Relaxed surfaces of CsS3Zr3SiCo (R-3m)

Miller indices refer to the conventional cell with roughly a = 3.8 Å, c = 87.3 Å. A slab's termination, or an adsorbate's site, needn't be the most stable one. Unless it was free, the lattice is the bulk crystal's, which may come from another functional.

A (0001) slab (4 Co, 4 Cs, 12 S, 4 Si and 12 Zr atoms), relaxed in r2SCAN with the first 26 atoms held:
36
Lattice="3.8433 0 0 0 6.6569 0 0 0 45.1663" pbc="T T F"
S 0 0 13.638
S 1.922 3.328 13.638
Zr 0 2.219 15.112
Zr 1.922 5.547 15.112
Co 0 0 16.428
Co 1.922 3.328 16.428
Si 1.922 1.109 16.871
Si 0 4.438 16.871
Zr 0 2.219 18.516
Zr 1.922 5.547 18.516
S 0 0 19.988
S 1.922 3.328 19.988
Cs 1.922 1.109 22.583
Cs 0 4.438 22.583
S 0 2.219 25.178
S 1.922 5.547 25.178
Zr 0 0 26.65
Zr 1.922 3.328 26.65
Si 1.922 1.109 28.295
Si 0 4.438 28.295
Co 0 2.219 28.738
Co 1.922 5.547 28.738
Zr 0 0 30.054
Zr 1.922 3.328 30.054
S 0 2.219 31.528
S 1.922 5.547 31.528
Cs 0 6.445 8.421
S 0 2.192 10.672
S 1.922 5.515 10.87
Zr 1.922 1.213 12.215
Zr 0 4.246 12.196
Zr 1.922 1.006 32.951
Zr 0 4.63 32.971
S 1.922 3.361 34.296
S 0 0.027 34.494
Cs 0 2.431 36.745

A (0001) slab with CoSSiZr beyond the crystal's formula (4 Co, 3 Cs, 10 S, 4 Si and 10 Zr atoms), relaxed in r2SCAN:
31
Lattice="3.8433 0 0 -1.9217 3.3284 0 0 0 63.0567" pbc="T T F"
S 0 0 8.484
Zr 0 2.219 9.667
Co 0 0 10.912
Si 1.922 1.109 11.453
Zr 0 2.219 13.064
S 0 0 14.543
Cs 1.922 1.109 17.113
S 0 2.219 19.73
Zr 0 0 21.197
Si 1.922 1.109 22.847
Co 0 2.219 23.29
Zr 0 0 24.606
S 0 2.219 26.082
Zr 1.922 1.109 27.491
S 0 0 28.949
Cs 0 2.219 31.528
S 1.922 1.109 34.107
Zr 0 0 35.565
S 0 2.219 36.975
Zr 1.922 1.109 38.451
Co 0 2.219 39.767
Si 0 0 40.21
Zr 1.922 1.109 41.86
S 0 2.219 43.327
Cs 0 0 45.943
S 1.922 1.109 48.514
Zr 0 2.219 49.992
Si 0 0 51.604
Co 1.922 1.109 52.145
Zr 0 2.219 53.389
S 1.922 1.109 54.572
